Relaxed structures from a DFT study of the gas-phase reaction Mo(N(CH3)2)4 + SiH3OH → Mo(N(CH3)2)3(OSiH3) + HN(CH3)2; second reactant: a molecular model of a lone silanol, in its smallest model, surface modeled: silica

They can include metastable forms and fragments. Learned potentials proposed many of the starting structures.

A free molecule (6 C, 21 H, 1 Mo, 3 N, 1 O and 1 Si atoms, singlet), relaxed in ωB97X-D3(BJ):
33
pbc="F F F"
Mo -0.265 -0.131 0.406
C -1.842 0.504 -2.013
H -1.536 1.069 -2.914
H -2.652 -0.187 -2.31
H -2.246 1.215 -1.278
N -0.713 -0.217 -1.439
C -0.175 -1.204 -2.367
H -0.959 -1.907 -2.704
H 0.622 -1.784 -1.882
H 0.244 -0.716 -3.268
C 2.183 -0.846 1.795
H 2.765 -1.787 1.779
H 1.379 -0.978 2.541
H 2.854 -0.04 2.151
N 1.613 -0.551 0.491
C 2.63 -0.291 -0.511
H 3.304 0.532 -0.202
H 2.162 -0.005 -1.463
H 3.259 -1.184 -0.689
C -0.204 2.883 0.092
H -0.189 2.596 -0.969
H 0.76 3.377 0.329
H -1.005 3.634 0.235
N -0.426 1.715 0.923
C -0.406 2.016 2.343
H -1.25 2.672 2.63
H -0.509 1.086 2.93
H 0.533 2.517 2.652
O -1.503 -1.386 1.175
Si -1.988 -2.806 0.538
H -2.653 -3.629 1.584
H -2.95 -2.585 -0.578
H -0.836 -3.583 -0.008

A free molecule (6 C, 21 H, 1 Mo, 3 N, 1 O and 1 Si atoms, triplet), relaxed in ωB97X-D3(BJ):
33
pbc="F F F"
Mo -0.135 0.142 -0.048
C 2.089 0.751 1.847
H 2.641 0.503 0.929
H 2.537 0.182 2.684
H 2.233 1.829 2.055
N 0.681 0.415 1.696
C -0.097 0.721 2.886
H 0.279 0.148 3.754
H -1.153 0.453 2.731
H -0.046 1.796 3.147
C -2.049 -1.933 0.766
H -2.398 -2.69 0.037
H -2.778 -1.906 1.598
H -1.087 -2.275 1.181
N -1.9 -0.625 0.155
C -3.122 -0.136 -0.459
H -3.918 -0.008 0.299
H -2.938 0.832 -0.942
H -3.499 -0.843 -1.222
C 1.317 -0.584 -2.604
H 0.889 -1.426 -3.182
H 2.39 -0.513 -2.863
H 0.819 0.339 -2.927
N 1.147 -0.78 -1.173
C 1.737 -2.025 -0.711
H 2.826 -2.041 -0.903
H 1.295 -2.906 -1.217
H 1.59 -2.14 0.375
O -0.671 1.559 -1.318
Si 0.126 2.947 -1.582
H 0.629 3.029 -2.983
H -0.745 4.131 -1.337
H 1.311 3.053 -0.673

The products' complex (8 C, 28 H, 1 Mo, 4 N, 1 O and 1 Si atoms, singlet), relaxed in ωB97X-D3(BJ):
43
pbc="F F F"
Mo -0.096 -0.201 -0.19
C 0.487 0.272 -3.114
H -0.076 1.18 -2.86
H -0.063 -0.26 -3.913
H 1.465 0.573 -3.538
N 0.658 -0.566 -1.937
C 1.296 -1.827 -2.286
H 1.341 -2.486 -1.409
H 0.744 -2.354 -3.085
H 2.329 -1.663 -2.652
C 2.696 -0.977 0.462
H 2.784 -0.424 -0.481
H 3.139 -1.982 0.313
H 3.314 -0.456 1.219
N 1.305 -1.058 0.892
C 1.244 -1.753 2.161
H 1.736 -2.742 2.077
H 0.214 -1.952 2.483
H 1.762 -1.209 2.978
C -2.834 0.246 1.812
H -3.275 -0.354 1.008
H -3.347 0.025 2.765
H -2.988 1.309 1.58
N -1.395 -0.048 1.89
C -0.772 0.623 3.04
H -1.04 1.687 3.026
H 0.32 0.549 2.976
H -1.114 0.2 4.002
C -0.522 2.754 0.594
H 0.092 3.142 1.433
H -1.465 2.372 0.994
H -0.77 3.62 -0.05
N 0.166 1.739 -0.177
C 1.32 2.339 -0.836
H 1.916 1.582 -1.36
H 1.016 3.11 -1.571
H 1.98 2.834 -0.096
O -1.755 -1.123 -0.588
H -1.325 -1.048 2.033
Si -2.435 -1.358 -2.047
H -1.669 -2.319 -2.885
H -2.573 -0.086 -2.811
H -3.806 -1.913 -1.851

The reactants' complex (8 C, 28 H, 1 Mo, 4 N, 1 O and 1 Si atoms, singlet), relaxed in ωB97X-D3(BJ):
43
pbc="F F F"
Mo 0.034 -0.175 -0.048
C -1.44 -1.389 -2.454
H -2.256 -0.735 -2.128
H -1.749 -2.443 -2.303
H -1.294 -1.246 -3.541
N -0.212 -1.073 -1.743
C 0.902 -1.847 -2.281
H 0.707 -2.935 -2.224
H 1.081 -1.599 -3.345
H 1.827 -1.638 -1.724
C 2.662 0.691 1.074
H 2.866 1.764 1.254
H 3.64 0.185 0.961
H 2.162 0.281 1.962
N 1.835 0.489 -0.106
C 2.431 1.082 -1.292
H 1.783 0.915 -2.165
H 3.42 0.633 -1.506
H 2.585 2.172 -1.176
C -1.03 -2.019 2.171
H -0.673 -2.273 3.186
H -1.832 -1.281 2.293
H -1.455 -2.946 1.735
N 0.065 -1.488 1.376
C 1.226 -2.368 1.467
H 0.977 -3.402 1.161
H 2.038 -2.009 0.819
H 1.612 -2.414 2.504
C -1.117 2.317 -1.092
H -0.185 2.53 -1.643
H -1.67 3.264 -0.968
H -1.734 1.634 -1.693
N -0.84 1.713 0.218
C -0.109 2.662 1.056
H 0.775 3.055 0.529
H 0.222 2.174 1.984
H -0.761 3.511 1.334
O -2.281 -0.199 0.098
H -2.859 -0.94 0.301
Si -2.553 1.15 1.144
H -3.848 0.524 1.672
H -1.811 1.218 2.439
H -3.14 2.455 0.696
